Relaxed point defects in KSc3S5 (Pnma)

Each is one defect in a periodic cell, named by the atoms that it adds and removes. Nearby atoms may have rearranged, and its site needn't be the most stable one. Unless it was free, the lattice is the bulk crystal's, which may come from another functional.

S in place of one K atom (K11S61Sc36, charge +1), loosely relaxed in r2SCAN:
108
Lattice="0 0 -11.189 0 -11.2157 0 -19.8344 0 0" pbc="T T T"
Sc -5.957 -10.293 -10.842
S -3.409 -10.281 -10.773
Sc -5.961 -6.547 -10.841
S -3.404 -6.54 -10.775
Sc -5.96 -2.816 -10.836
S -3.4 -2.801 -10.775
S -8.526 -10.305 -10.695
S -8.531 -6.561 -10.691
S -8.53 -2.83 -10.69
Sc -10.926 -10.343 -9.99
Sc -10.938 -6.567 -9.982
Sc -10.941 -2.856 -9.953
S -13.53 -10.322 -9.662
S -13.545 -6.617 -9.672
S -13.543 -2.844 -9.669
K -18.15 -6.541 -9.552
K -17.957 -2.477 -9.398
S -5.976 -8.418 -9.158
S -5.949 -4.68 -9.152
S -5.954 -0.945 -9.154
Sc -3.451 -8.403 -9.066
Sc -3.407 -4.667 -9.059
Sc -3.416 -0.94 -9.061
S -0.948 -8.385 -8.604
S -0.873 -4.653 -8.611
S -0.899 -0.917 -8.609
S -10.707 -8.458 -8.209
S -10.776 -4.734 -8.197
S -10.722 -0.98 -8.21
S -17.585 -9.431 -8.144
Sc -13.135 -8.515 -7.826
Sc -13.314 -4.747 -7.767
S -15.864 -4.685 -7.659
Sc -13.226 -1.03 -7.741
S -15.845 -8.427 -7.596
S -15.749 -0.947 -7.568
K -7.99 -10.298 -7.387
K -7.991 -6.545 -7.388
K -8.005 -2.816 -7.386
S -3.69 -10.277 -7.125
S -3.676 -6.531 -7.123
S -3.653 -2.801 -7.12
Sc -1.156 -10.26 -6.933
Sc -1.103 -6.525 -6.869
Sc -1.066 -2.782 -6.879
S -18.366 -10.096 -6.322
S -18.461 -6.515 -6.155
S -13.408 -6.681 -6.101
S -18.436 -2.809 -6.143
S -13.189 -10.332 -6.038
S -13.267 -2.899 -6.023
Sc -15.828 -2.841 -5.962
Sc -15.676 -10.39 -5.856
Sc -15.939 -6.444 -5.889
S -6.537 -8.417 -5.181
Sc -3.983 -8.403 -5.218
S -6.536 -4.674 -5.179
Sc -3.983 -4.67 -5.229
S -6.519 -0.942 -5.186
Sc -3.968 -0.937 -5.22
S -1.394 -8.413 -5.09
S -1.4 -4.654 -5.073
S -1.338 -0.886 -5.101
Sc -18.826 -4.663 -4.356
Sc -18.819 -8.294 -4.331
Sc -18.788 -1.079 -4.314
S -16.22 -8.398 -4.079
S -16.21 -4.677 -4.057
S -16.2 -0.962 -4.074
K -11.797 -8.443 -3.817
K -11.805 -4.748 -3.838
K -11.772 -0.997 -3.819
Sc -6.528 -10.289 -3.472
S -3.98 -10.282 -3.546
Sc -6.535 -6.548 -3.472
S -3.988 -6.54 -3.544
Sc -6.53 -2.808 -3.469
S -3.975 -2.798 -3.545
S -9.068 -10.302 -3.035
S -9.075 -6.563 -3.036
S -9.071 -2.827 -3.036
S -18.967 -10.288 -2.788
S -18.996 -6.514 -2.579
S -18.991 -2.814 -2.575
Sc -16.459 -10.271 -2.123
S -13.908 -10.307 -2.092
Sc -16.435 -6.563 -2.099
S -13.9 -6.564 -2.072
Sc -16.421 -2.82 -2.101
S -13.892 -2.839 -2.07
K -1.936 -8.42 -1.783
K -1.962 -4.673 -1.789
K -1.915 -0.917 -1.777
S -6.289 -8.422 -1.55
S -6.289 -4.684 -1.548
S -6.285 -0.948 -1.546
Sc -8.875 -8.433 -1.287
Sc -8.874 -4.692 -1.287
Sc -8.869 -0.96 -1.288
S -11.306 -8.45 -0.553
S -11.313 -4.709 -0.549
S -11.307 -0.98 -0.549
S -16.422 -0.931 -0.455
S -16.436 -8.428 -0.412
Sc -13.879 -8.445 -0.403
S -16.438 -4.677 -0.402
Sc -13.877 -4.702 -0.379
Sc -13.881 -0.957 -0.396

S in place of one K atom (K11S61Sc36, charge -1), loosely relaxed in r2SCAN:
108
Lattice="0 0 -11.189 0 -11.2157 0 -19.8344 0 0" pbc="T T T"
Sc -6.002 -10.316 -10.822
Sc -5.999 -6.53 -10.817
Sc -5.971 -2.821 -10.803
S -3.431 -2.824 -10.75
S -8.543 -10.294 -10.692
S -3.446 -10.286 -10.738
S -3.47 -6.551 -10.748
S -8.547 -6.546 -10.691
S -8.537 -2.817 -10.691
Sc -10.968 -10.293 -9.946
Sc -10.97 -6.555 -9.948
Sc -10.962 -2.816 -9.947
S -13.53 -10.293 -9.658
S -13.54 -6.556 -9.663
S -13.536 -2.817 -9.663
K -17.828 -6.692 -9.391
K -17.95 -2.584 -9.397
S -19.395 -9.45 -9.132
S -6.067 -8.424 -9.132
S -5.967 -4.683 -9.112
S -5.994 -0.953 -9.122
Sc -3.593 -8.449 -9.03
Sc -3.405 -4.685 -9.025
Sc -3.442 -0.959 -9.012
S -1.047 -8.119 -8.743
S -0.889 -4.667 -8.567
S -0.981 -1.104 -8.646
S -10.741 -8.422 -8.198
S -10.746 -4.685 -8.198
S -10.741 -0.949 -8.198
Sc -13.287 -8.427 -7.718
Sc -13.291 -4.684 -7.732
Sc -13.29 -0.95 -7.721
S -15.794 -8.422 -7.618
S -15.824 -4.685 -7.638
S -15.802 -0.952 -7.63
K -8.022 -2.811 -7.364
K -8.049 -10.296 -7.341
K -8.049 -6.541 -7.343
S -3.578 -10.281 -7.133
Sc -0.861 -10.266 -7.097
S -3.619 -6.56 -7.103
S -3.687 -2.825 -7.077
Sc -1.07 -2.793 -6.819
Sc -1.022 -6.444 -6.732
S -18.377 -10.325 -6.051
S -18.428 -6.554 -6.125
S -18.442 -2.821 -6.114
Sc -15.85 -10.297 -5.972
S -13.254 -10.297 -6.015
Sc -15.831 -6.564 -5.959
S -13.261 -6.544 -6.013
Sc -15.853 -2.806 -5.962
S -13.271 -2.826 -6.013
S -6.482 -8.418 -5.166
Sc -3.896 -8.431 -5.207
Sc -3.953 -4.67 -5.191
S -6.492 -0.935 -5.157
Sc -3.908 -0.93 -5.207
S -1.34 -8.455 -5.148
S -6.508 -4.681 -5.147
S -1.36 -0.885 -5.121
S -1.386 -4.647 -4.994
Sc -18.766 -8.451 -4.341
Sc -18.753 -4.675 -4.314
Sc -18.785 -0.939 -4.331
S -16.18 -8.423 -4.061
S -16.18 -4.687 -4.066
S -16.182 -0.96 -4.053
K -11.838 -8.422 -3.801
K -11.833 -4.682 -3.799
K -11.842 -0.947 -3.801
Sc -6.497 -10.281 -3.453
S -3.948 -10.284 -3.513
S -3.954 -6.56 -3.519
S -3.959 -2.8 -3.51
Sc -6.502 -6.561 -3.445
Sc -6.51 -2.8 -3.446
S -9.047 -10.291 -3.037
S -9.052 -6.553 -3.038
S -9.054 -2.811 -3.037
S -18.983 -10.291 -2.579
S -18.978 -6.561 -2.589
S -18.978 -2.823 -2.567
Sc -16.45 -10.296 -2.117
S -13.888 -10.297 -2.061
Sc -16.437 -6.563 -2.135
S -13.884 -6.548 -2.057
Sc -16.434 -2.809 -2.134
S -13.883 -2.824 -2.053
K -1.814 -8.434 -1.716
K -1.888 -4.685 -1.731
K -1.834 -0.932 -1.716
S -6.286 -8.421 -1.521
S -6.286 -4.68 -1.525
S -6.283 -0.945 -1.523
Sc -8.88 -8.421 -1.284
Sc -8.885 -4.682 -1.28
Sc -8.884 -0.945 -1.28
S -11.301 -8.423 -0.545
S -11.305 -4.685 -0.541
S -11.302 -0.948 -0.543
S -16.408 -8.421 -0.448
Sc -13.891 -8.429 -0.38
S -16.438 -4.685 -0.415
Sc -13.892 -4.687 -0.372
S -16.415 -0.95 -0.44
Sc -13.892 -0.945 -0.375

S in place of one K atom (K11S61Sc36, charge -3), loosely relaxed in r2SCAN:
108
Lattice="0 0 -11.189 0 -11.2157 0 -19.8344 0 0" pbc="T T T"
Sc -5.983 -10.284 -10.809
Sc -5.985 -6.539 -10.811
S -3.478 -6.525 -10.752
Sc -5.984 -2.816 -10.811
S -3.476 -2.822 -10.752
S -8.552 -10.283 -10.708
S -3.463 -10.282 -10.731
S -8.555 -6.537 -10.709
S -8.554 -2.815 -10.71
Sc -10.954 -10.284 -9.936
Sc -10.955 -6.544 -9.94
Sc -10.954 -2.81 -9.941
S -13.517 -10.285 -9.655
S -13.526 -6.549 -9.654
S -13.525 -2.805 -9.653
K -18.01 -7.095 -9.404
K -18.011 -2.248 -9.401
S -18.627 -10.278 -9.306
S -6.056 -8.403 -9.137
S -6.006 -4.677 -9.122
S -6.053 -0.948 -9.138
Sc -3.497 -8.42 -8.97
Sc -3.432 -4.674 -9.016
Sc -3.493 -0.93 -8.969
S -1.084 -8.104 -8.784
S -1.079 -1.245 -8.779
S -0.939 -4.674 -8.597
S -10.708 -8.411 -8.191
S -10.731 -4.676 -8.189
S -10.709 -0.943 -8.193
Sc -13.269 -8.415 -7.707
S -15.816 -4.678 -7.651
Sc -13.296 -4.679 -7.718
Sc -13.269 -0.942 -7.706
Sc -0.414 -10.279 -7.645
S -15.753 -8.422 -7.598
S -15.752 -0.932 -7.597
K -8.003 -10.283 -7.355
K -8.008 -6.542 -7.36
K -8.006 -2.809 -7.361
S -3.602 -10.283 -7.133
S -3.724 -6.524 -7.06
S -3.723 -2.827 -7.06
Sc -1.091 -6.542 -6.85
Sc -1.092 -2.81 -6.846
S -18.44 -6.545 -6.139
S -18.44 -2.81 -6.14
S -18.3 -10.287 -6.008
S -13.195 -10.286 -6.005
Sc -15.862 -6.553 -5.969
S -13.254 -6.533 -6.002
Sc -15.862 -2.803 -5.97
S -13.253 -2.823 -6.001
Sc -15.808 -10.285 -5.932
S -1.327 -8.466 -5.187
S -6.486 -8.418 -5.165
Sc -3.854 -8.446 -5.22
Sc -3.93 -4.675 -5.188
S -6.485 -0.931 -5.165
Sc -3.854 -0.907 -5.22
S -1.328 -0.888 -5.18
S -6.523 -4.673 -5.144
S -1.39 -4.677 -5.031
Sc -18.803 -8.436 -4.356
Sc -18.777 -4.676 -4.351
Sc -18.802 -0.922 -4.356
S -16.172 -8.394 -4.053
S -16.183 -4.677 -4.072
S -16.17 -0.963 -4.054
K -11.84 -8.409 -3.792
K -11.839 -4.677 -3.795
K -11.839 -0.943 -3.792
Sc -6.482 -10.282 -3.468
S -3.938 -10.285 -3.497
Sc -6.493 -6.555 -3.458
S -3.956 -6.569 -3.505
Sc -6.491 -2.792 -3.458
S -3.956 -2.783 -3.503
S -9.073 -6.549 -3.052
S -9.071 -2.803 -3.051
S -9.062 -10.283 -3.047
S -18.977 -10.287 -2.573
S -18.965 -6.537 -2.582
S -18.963 -2.817 -2.577
Sc -16.455 -10.287 -2.13
S -13.873 -10.285 -2.064
Sc -16.432 -6.546 -2.142
S -13.868 -6.528 -2.051
Sc -16.43 -2.809 -2.14
S -13.866 -2.826 -2.052
K -1.881 -4.675 -1.737
K -1.786 -0.919 -1.663
K -1.775 -8.431 -1.644
S -6.3 -8.417 -1.533
S -6.31 -4.675 -1.536
S -6.302 -0.933 -1.531
Sc -8.885 -8.414 -1.293
Sc -8.895 -4.677 -1.296
Sc -8.887 -0.937 -1.292
S -16.377 -8.414 -0.476
S -11.297 -8.415 -0.535
S -11.309 -4.677 -0.531
S -16.379 -0.943 -0.475
S -11.299 -0.938 -0.533
Sc -13.884 -8.417 -0.382
S -16.436 -4.679 -0.405
Sc -13.905 -4.676 -0.362
Sc -13.887 -0.935 -0.381

S in place of one Sc atom (K12S61Sc35, charge +1), loosely relaxed in r2SCAN:
108
Lattice="0 0 -11.189 0 -11.2157 0 -19.8344 0 0" pbc="T T T"
Sc -5.929 -10.283 -10.829
S -3.372 -10.283 -10.774
Sc -5.937 -6.544 -10.822
S -3.379 -6.542 -10.77
Sc -5.937 -2.808 -10.821
S -3.38 -2.803 -10.773
S -8.514 -10.282 -10.661
S -8.528 -6.544 -10.651
S -8.527 -2.806 -10.651
Sc -10.922 -10.281 -9.962
Sc -10.938 -6.525 -9.93
Sc -10.936 -2.824 -9.93
S -13.518 -10.283 -9.658
K -18.157 -10.282 -9.597
S -13.584 -6.568 -9.63
S -13.581 -2.781 -9.627
K -18.037 -6.526 -9.454
K -18.036 -2.823 -9.452
S -5.919 -8.415 -9.144
Sc -3.376 -8.415 -9.059
S -5.922 -4.676 -9.14
Sc -3.377 -4.672 -9.058
S -5.92 -0.935 -9.145
Sc -3.377 -0.935 -9.059
S -0.831 -8.405 -8.614
S -0.837 -4.676 -8.605
S -0.832 -0.945 -8.615
S -10.747 -8.425 -8.153
S -10.789 -4.674 -8.159
S -10.748 -0.924 -8.154
Sc -13.213 -8.373 -7.801
Sc -13.212 -0.974 -7.797
Sc -13.329 -4.676 -7.707
S -15.857 -8.621 -7.621
S -15.869 -4.674 -7.592
S -15.858 -0.728 -7.621
K -7.945 -10.283 -7.388
K -7.969 -6.54 -7.38
K -7.97 -2.807 -7.381
S -3.607 -10.283 -7.133
S -3.618 -6.545 -7.13
S -3.62 -2.804 -7.128
Sc -1.014 -10.283 -6.863
Sc -1.035 -6.549 -6.847
Sc -1.036 -2.802 -6.849
S -15.786 -10.284 -6.35
S -18.378 -10.282 -6.128
S -13.495 -10.282 -6.082
S -18.421 -6.547 -6.128
S -18.421 -2.803 -6.125
S -13.331 -6.575 -6.025
S -13.33 -2.778 -6.026
Sc -15.898 -6.526 -5.831
Sc -15.898 -2.823 -5.829
S -6.521 -8.413 -5.176
Sc -3.952 -8.416 -5.23
S -6.531 -4.672 -5.174
Sc -3.97 -4.676 -5.231
S -6.521 -0.936 -5.177
Sc -3.953 -0.935 -5.229
S -1.363 -8.424 -5.081
S -1.384 -4.674 -5.076
S -1.364 -0.925 -5.082
Sc -18.759 -8.42 -4.331
Sc -18.822 -4.677 -4.319
Sc -18.762 -0.925 -4.333
S -16.213 -8.336 -4.01
S -16.201 -4.675 -4.036
S -16.212 -1.014 -4.011
K -11.833 -8.399 -3.786
K -11.818 -4.674 -3.807
K -11.834 -0.95 -3.784
S -3.981 -6.545 -3.551
Sc -6.526 -10.283 -3.466
S -3.98 -10.283 -3.548
Sc -6.527 -6.543 -3.463
Sc -6.527 -2.802 -3.462
S -3.981 -2.806 -3.55
S -9.077 -10.282 -3.007
S -9.077 -6.543 -3.002
S -9.078 -2.807 -3.001
S -18.976 -10.28 -2.572
S -19.008 -6.54 -2.574
S -19.006 -2.808 -2.578
Sc -16.441 -10.282 -2.18
S -13.888 -10.281 -2.071
Sc -16.48 -6.561 -2.098
Sc -16.48 -2.791 -2.098
S -13.91 -6.532 -2.034
S -13.91 -2.816 -2.034
K -1.913 -8.412 -1.798
K -1.923 -4.673 -1.79
K -1.911 -0.937 -1.8
S -6.285 -8.411 -1.535
S -6.291 -4.675 -1.529
S -6.283 -0.938 -1.533
Sc -8.867 -8.412 -1.259
Sc -8.874 -4.675 -1.255
Sc -8.865 -0.937 -1.259
S -11.304 -8.401 -0.512
S -11.325 -4.674 -0.497
S -11.303 -0.947 -0.511
S -16.437 -8.432 -0.399
Sc -13.882 -8.421 -0.387
S -16.457 -4.674 -0.38
Sc -13.913 -4.675 -0.366
S -16.438 -0.917 -0.399
Sc -13.883 -0.927 -0.388

S in place of one Sc atom (K12S61Sc35, charge -1), loosely relaxed in r2SCAN:
108
Lattice="0 0 -11.189 0 -11.2157 0 -19.8344 0 0" pbc="T T T"
Sc -5.954 -10.292 -10.863
Sc -5.949 -6.553 -10.868
Sc -5.954 -2.813 -10.865
S -3.397 -10.289 -10.788
S -3.394 -6.551 -10.789
S -3.398 -2.808 -10.788
S -8.537 -10.294 -10.71
S -8.527 -6.546 -10.715
S -8.534 -2.815 -10.707
Sc -10.969 -10.31 -9.983
Sc -10.945 -6.524 -9.998
Sc -10.96 -2.814 -9.968
S -13.547 -10.262 -9.67
S -13.537 -2.853 -9.691
S -13.542 -6.573 -9.63
K -18.003 -6.522 -9.381
K -17.873 -2.809 -9.327
K -17.797 -10.342 -9.191
S -5.941 -8.42 -9.186
S -5.941 -4.682 -9.186
S -5.942 -0.946 -9.184
Sc -3.379 -8.423 -9.064
Sc -3.384 -4.681 -9.072
Sc -3.379 -0.938 -9.063
S -0.857 -8.423 -8.606
S -0.858 -4.682 -8.615
S -0.862 -0.943 -8.607
S -10.641 -8.391 -8.271
S -10.752 -4.677 -8.227
S -10.771 -0.948 -8.231
Sc -13.414 -1.052 -7.841
Sc -13.103 -8.313 -7.739
Sc -13.306 -4.666 -7.708
S -15.825 -1.047 -7.669
S -15.828 -4.78 -7.532
K -7.997 -10.3 -7.435
K -7.997 -6.541 -7.435
K -8.022 -2.81 -7.427
S -15.575 -8.695 -7.225
S -3.647 -6.547 -7.159
S -3.653 -2.816 -7.157
S -3.659 -10.29 -7.15
Sc -1.033 -6.558 -6.854
Sc -1.044 -2.805 -6.855
Sc -1.013 -10.295 -6.811
S -12.801 -10.347 -6.23
S -18.503 -10.275 -6.075
S -18.422 -6.576 -6.112
S -18.469 -2.833 -6.108
S -13.186 -6.5 -5.993
S -13.289 -2.802 -6.013
Sc -15.883 -2.72 -5.926
Sc -15.815 -6.535 -5.738
S -14.666 -9.606 -5.572
Sc -3.991 -8.424 -5.268
Sc -3.983 -4.684 -5.26
Sc -3.974 -0.943 -5.262
S -6.571 -8.421 -5.211
S -6.56 -4.68 -5.215
S -6.561 -0.945 -5.211
S -1.458 -8.394 -5.074
S -1.421 -4.69 -5.092
S -1.437 -0.969 -5.07
Sc -18.79 -0.911 -4.363
Sc -18.856 -8.454 -4.326
Sc -18.833 -4.686 -4.311
S -16.256 -4.68 -3.977
S -16.287 -1.018 -3.947
K -11.842 -8.391 -3.764
S -16.408 -8.287 -3.839
K -11.868 -4.659 -3.779
K -11.859 -0.993 -3.765
S -4.025 -10.289 -3.575
S -4.032 -6.55 -3.577
S -4.023 -2.818 -3.575
Sc -6.562 -10.292 -3.502
Sc -6.564 -6.55 -3.503
Sc -6.557 -2.811 -3.503
S -9.106 -10.293 -3.043
S -9.104 -6.552 -3.046
S -9.099 -2.812 -3.046
S -19.075 -10.307 -2.551
S -19.078 -2.824 -2.574
S -19.125 -6.524 -2.54
Sc -16.543 -10.295 -2.143
S -13.962 -10.28 -2.088
Sc -16.552 -2.771 -2.113
Sc -16.594 -6.546 -2.02
S -13.986 -6.548 -2.024
S -13.958 -2.816 -2.031
K -1.935 -8.418 -1.8
K -1.932 -4.669 -1.804
K -1.9 -0.945 -1.802
S -6.31 -8.423 -1.574
S -6.309 -4.682 -1.575
S -6.311 -0.946 -1.573
Sc -8.899 -8.424 -1.291
Sc -8.898 -4.681 -1.295
Sc -8.9 -0.946 -1.289
S -11.331 -8.416 -0.56
S -11.328 -4.679 -0.567
S -11.336 -0.946 -0.561
Sc -13.933 -8.43 -0.376
Sc -13.942 -4.68 -0.374
S -16.479 -0.918 -0.368
Sc -13.943 -0.926 -0.391
S -16.483 -8.445 -0.306
S -16.484 -4.651 -0.332

S in place of one Sc atom (K12S61Sc35, charge -3), loosely relaxed in r2SCAN:
108
Lattice="0 0 -11.189 0 -11.2157 0 -19.8344 0 0" pbc="T T T"
Sc -6.024 -10.283 -10.904
Sc -5.959 -6.545 -10.892
Sc -5.972 -2.793 -10.881
S -3.36 -10.284 -10.829
S -3.36 -6.541 -10.828
S -3.368 -2.808 -10.828
S -8.469 -10.275 -10.709
S -8.498 -6.517 -10.704
S -8.514 -2.802 -10.681
Sc -10.977 -6.516 -10.033
Sc -11.002 -2.701 -9.949
S -13.798 -10.326 -9.665
S -13.552 -6.568 -9.661
S -13.594 -2.826 -9.663
K -17.72 -10.297 -9.382
K -17.83 -6.594 -9.379
K -17.864 -2.818 -9.389
S -5.888 -8.401 -9.203
S -5.893 -4.666 -9.204
S -5.893 -0.949 -9.192
Sc -3.362 -8.424 -9.129
Sc -3.366 -4.674 -9.115
Sc -3.367 -0.929 -9.128
S -0.822 -8.422 -8.645
S -0.83 -4.685 -8.644
S -0.828 -0.947 -8.643
S -10.788 -4.627 -8.242
S -10.843 -9.674 -7.996
S -10.816 -1.269 -7.936
S -10.674 -7.583 -7.765
Sc -13.249 -0.932 -7.761
Sc -13.091 -8.569 -7.748
Sc -13.28 -4.718 -7.727
S -15.795 -8.445 -7.62
S -15.858 -4.712 -7.641
S -15.874 -0.989 -7.608
K -7.949 -10.338 -7.503
K -7.829 -6.472 -7.451
K -8.085 -2.83 -7.398
S -3.618 -10.286 -7.185
S -3.62 -6.549 -7.183
S -3.621 -2.811 -7.183
Sc -1.018 -10.292 -6.895
Sc -1.023 -6.558 -6.888
Sc -1.031 -2.813 -6.887
S -18.464 -10.301 -6.125
S -18.458 -6.568 -6.131
S -18.471 -2.832 -6.125
Sc -15.854 -10.303 -5.972
Sc -15.831 -6.595 -5.973
S -13.339 -6.573 -5.987
S -13.358 -2.859 -5.998
Sc -15.857 -2.842 -5.96
S -13.381 -10.367 -5.91
Sc -3.977 -8.419 -5.28
Sc -3.972 -4.677 -5.28
Sc -3.977 -0.942 -5.283
S -6.533 -8.418 -5.221
S -6.519 -4.664 -5.205
S -6.531 -0.932 -5.216
S -1.406 -8.425 -5.115
S -1.401 -4.688 -5.117
S -1.407 -0.944 -5.117
Sc -18.805 -8.431 -4.349
Sc -18.801 -4.699 -4.347
Sc -18.807 -0.957 -4.346
S -16.241 -8.438 -4.059
S -16.247 -4.706 -4.062
S -16.248 -0.966 -4.055
K -11.81 -8.434 -3.81
K -11.876 -4.71 -3.813
K -11.81 -0.993 -3.823
S -3.994 -10.288 -3.601
S -3.987 -6.545 -3.603
S -3.982 -2.808 -3.602
Sc -6.569 -10.281 -3.485
Sc -6.563 -6.552 -3.488
Sc -6.557 -2.788 -3.481
S -9.073 -10.276 -3.047
S -9.052 -6.533 -3.034
S -9.049 -2.799 -3.043
S -19.025 -10.301 -2.605
S -19.035 -6.565 -2.6
S -19.038 -2.828 -2.6
Sc -16.441 -10.309 -2.126
S -13.917 -10.294 -2.069
Sc -16.448 -6.573 -2.13
Sc -16.451 -2.82 -2.132
S -13.942 -6.566 -2.04
S -13.945 -2.829 -2.049
K -1.916 -4.678 -1.851
K -1.922 -8.422 -1.846
K -1.92 -0.939 -1.845
S -6.27 -8.394 -1.595
S -6.283 -4.667 -1.586
S -6.271 -0.945 -1.592
Sc -8.904 -4.656 -1.289
Sc -8.935 -8.457 -1.206
Sc -8.944 -0.88 -1.205
S -11.317 -4.632 -0.563
S -11.314 -0.978 -0.595
S -11.302 -8.354 -0.549
S -16.464 -8.432 -0.44
S -16.484 -4.699 -0.421
Sc -13.89 -4.691 -0.369
S -16.472 -0.963 -0.439
Sc -13.802 -8.488 -0.299
Sc -13.803 -0.897 -0.317

S in place of one Sc atom (K12S61Sc35, charge -2, atomic moments summing to 0.7 μB), relaxed in r2SCAN:
108
Lattice="0 0 -11.189 0 -11.2157 0 -19.8344 0 0" pbc="T T T"
Sc -6.018 -10.286 -10.899
Sc -5.953 -6.546 -10.887
Sc -5.96 -2.797 -10.881
S -3.368 -10.286 -10.818
S -3.369 -6.542 -10.819
S -3.37 -2.813 -10.82
S -8.482 -10.278 -10.683
S -8.515 -6.513 -10.692
S -8.518 -2.809 -10.682
Sc -10.996 -6.478 -10.116
Sc -10.989 -2.718 -10.008
S -13.705 -10.309 -9.658
S -13.561 -6.561 -9.676
S -13.581 -2.816 -9.679
K -17.797 -10.296 -9.403
K -17.868 -6.577 -9.398
K -17.896 -2.821 -9.405
S -5.892 -8.399 -9.2
S -5.896 -4.667 -9.202
S -5.892 -0.956 -9.194
Sc -3.363 -8.424 -9.119
Sc -3.364 -4.677 -9.103
Sc -3.365 -0.934 -9.12
S -0.828 -8.423 -8.631
S -0.829 -4.686 -8.633
S -0.83 -0.947 -8.63
S -10.777 -4.65 -8.261
S -10.801 -1.184 -7.992
S -10.649 -7.746 -7.865
Sc -13.191 -8.56 -7.761
Sc -13.289 -4.706 -7.758
Sc -13.32 -0.924 -7.782
S -10.864 -9.783 -7.575
S -15.816 -8.434 -7.632
S -15.854 -4.706 -7.647
S -15.894 -0.981 -7.629
K -7.834 -10.328 -7.499
K -7.81 -6.48 -7.443
K -8.038 -2.822 -7.412
S -3.629 -10.289 -7.178
S -3.623 -6.551 -7.174
S -3.623 -2.813 -7.175
Sc -1.039 -10.294 -6.886
Sc -1.03 -6.556 -6.881
Sc -1.035 -2.817 -6.88
S -18.475 -10.299 -6.132
S -18.451 -6.567 -6.137
S -18.462 -2.828 -6.131
Sc -15.909 -10.3 -5.972
Sc -15.842 -6.582 -5.97
S -13.319 -6.582 -6.031
Sc -15.866 -2.835 -5.962
S -13.344 -2.843 -6.036
S -13.436 -10.369 -5.919
Sc -3.973 -8.421 -5.273
Sc -3.968 -4.68 -5.274
Sc -3.973 -0.945 -5.276
S -6.531 -8.418 -5.212
S -6.518 -4.669 -5.199
S -6.528 -0.934 -5.207
S -1.403 -8.424 -5.107
S -1.396 -4.689 -5.108
S -1.405 -0.947 -5.108
Sc -18.807 -8.428 -4.354
Sc -18.799 -4.696 -4.36
Sc -18.811 -0.957 -4.352
S -16.233 -8.435 -4.064
S -16.231 -4.7 -4.07
S -16.243 -0.959 -4.061
K -11.813 -8.431 -3.794
K -11.871 -4.698 -3.835
K -11.804 -0.975 -3.824
S -3.994 -10.289 -3.596
S -3.989 -6.549 -3.597
S -3.982 -2.811 -3.596
Sc -6.56 -10.282 -3.478
Sc -6.557 -6.555 -3.482
Sc -6.549 -2.792 -3.48
S -9.072 -10.275 -3.025
S -9.056 -6.543 -3.024
S -9.048 -2.797 -3.035
S -19.002 -10.3 -2.61
S -19.012 -6.562 -2.61
S -19.02 -2.826 -2.61
Sc -16.434 -10.302 -2.125
S -13.901 -10.286 -2.072
Sc -16.447 -6.575 -2.135
S -13.929 -6.56 -2.053
Sc -16.455 -2.81 -2.136
S -13.94 -2.82 -2.063
K -1.921 -8.422 -1.837
K -1.913 -4.68 -1.843
K -1.921 -0.939 -1.835
S -6.277 -8.399 -1.583
S -6.277 -4.671 -1.58
S -6.277 -0.945 -1.585
Sc -8.879 -4.657 -1.305
Sc -8.923 -8.458 -1.195
Sc -8.931 -0.88 -1.201
S -11.322 -4.621 -0.602
S -11.316 -0.977 -0.59
S -11.304 -8.369 -0.522
S -16.448 -8.427 -0.436
S -16.473 -4.693 -0.431
Sc -13.905 -4.683 -0.389
S -16.45 -0.956 -0.436
Sc -13.81 -8.47 -0.325
Sc -13.807 -0.9 -0.347
